Relaxed surfaces of RbV4O10 (P-1)

Miller indices refer to the conventional cell with roughly a = 6.0 Å, b = 7.3 Å, c = 10.0 Å, alpha = 90.0°, beta = 100.0°, gamma = 107.7°. A slab's termination, or an adsorbate's site, needn't be the most stable one. Unless it was free, the lattice is the bulk crystal's, which may come from another functional.

A (001) slab (80 O, 8 Rb and 32 V atoms), relaxed in r2SCAN:
120
Lattice="7.3153 0 0 3.6563 11.4657 0 0 0 33.6419" pbc="T T F"
O 3.656 1.828 7.933
O 7.313 1.829 7.938
O 5.484 7.561 7.933
O 9.142 7.562 7.938
O 1.831 3.905 8.168
O 5.48 3.904 8.17
O 3.66 5.484 8.169
O 7.309 5.482 8.165
O 3.659 9.638 8.168
O 7.308 9.637 8.17
O 5.488 11.217 8.169
O 9.137 11.215 8.165
V 3.657 0.145 8.561
V 7.313 0.145 8.564
V 3.655 3.508 8.563
V 7.313 3.507 8.565
V 5.485 5.878 8.561
V 9.141 5.878 8.564
V 5.483 9.24 8.563
V 9.142 9.24 8.565
O 3.657 0.327 10.142
O 7.312 0.326 10.145
O 3.655 3.325 10.143
O 7.314 3.326 10.146
O 5.486 6.059 10.142
O 9.141 6.059 10.145
O 5.483 9.058 10.143
O 9.142 9.059 10.146
Rb 1.828 1.808 11.932
Rb 5.485 1.827 11.932
Rb 3.656 7.541 11.932
Rb 7.313 7.559 11.932
O 3.659 0.277 13.687
O 7.314 0.278 13.689
O 3.656 3.279 13.714
O 7.315 3.278 13.715
O 5.487 6.01 13.687
O 9.142 6.011 13.689
O 5.484 9.012 13.714
O 9.143 9.011 13.715
V 3.658 0.071 15.265
V 7.315 0.071 15.266
V 3.657 3.465 15.298
V 7.315 3.465 15.299
V 5.486 5.804 15.264
V 9.143 5.804 15.266
V 5.485 9.198 15.298
V 9.143 9.198 15.299
O 1.828 3.859 15.589
O 5.485 3.859 15.587
O 3.657 9.592 15.589
O 7.314 9.592 15.587
O 3.658 5.467 15.676
O 7.313 5.468 15.679
O 5.486 11.2 15.676
O 9.142 11.201 15.679
O 3.657 1.781 15.892
O 7.315 1.781 15.894
O 5.485 7.514 15.892
O 9.143 7.514 15.894
O 3.657 3.638 17.749
O 7.314 3.638 17.748
O 5.486 9.371 17.749
O 9.143 9.371 17.748
O 1.829 5.684 17.963
O 5.485 5.685 17.966
O 3.657 11.417 17.963
O 7.313 11.418 17.966
O 1.829 1.561 18.055
O 5.486 1.561 18.053
O 3.657 7.294 18.055
O 7.314 7.293 18.053
V 3.658 1.954 18.344
V 7.315 1.955 18.342
V 5.486 7.687 18.344
V 9.143 7.687 18.342
V 3.657 5.348 18.377
V 7.315 5.348 18.376
V 5.485 11.081 18.377
V 9.143 11.081 18.376
O 3.658 2.14 19.928
O 7.314 2.142 19.927
O 5.486 7.873 19.928
O 9.143 7.874 19.927
O 3.656 5.143 19.954
O 7.316 5.142 19.953
O 5.484 10.875 19.955
O 9.144 10.875 19.953
Rb 1.829 3.593 21.71
Rb 5.487 3.612 21.71
Rb 3.657 9.326 21.71
Rb 7.315 9.345 21.71
O 3.66 2.095 23.499
O 7.316 2.093 23.496
O 3.657 5.093 23.5
O 7.317 5.093 23.497
O 5.488 7.828 23.499
O 9.144 7.826 23.496
O 5.485 10.826 23.5
O 9.145 10.826 23.497
V 3.66 1.912 25.079
V 7.316 1.912 25.076
V 3.657 5.274 25.081
V 7.317 5.275 25.078
V 5.488 7.645 25.079
V 9.144 7.645 25.076
V 5.485 11.007 25.081
V 9.145 11.008 25.078
O 1.834 1.515 25.472
O 5.483 1.514 25.474
O 1.833 5.67 25.477
O 5.483 5.668 25.473
O 3.663 7.248 25.472
O 7.311 7.247 25.474
O 3.661 11.403 25.477
O 7.311 11.401 25.473
O 3.658 3.591 25.709
O 7.316 3.591 25.704
O 5.486 9.324 25.709
O 9.144 9.324 25.704
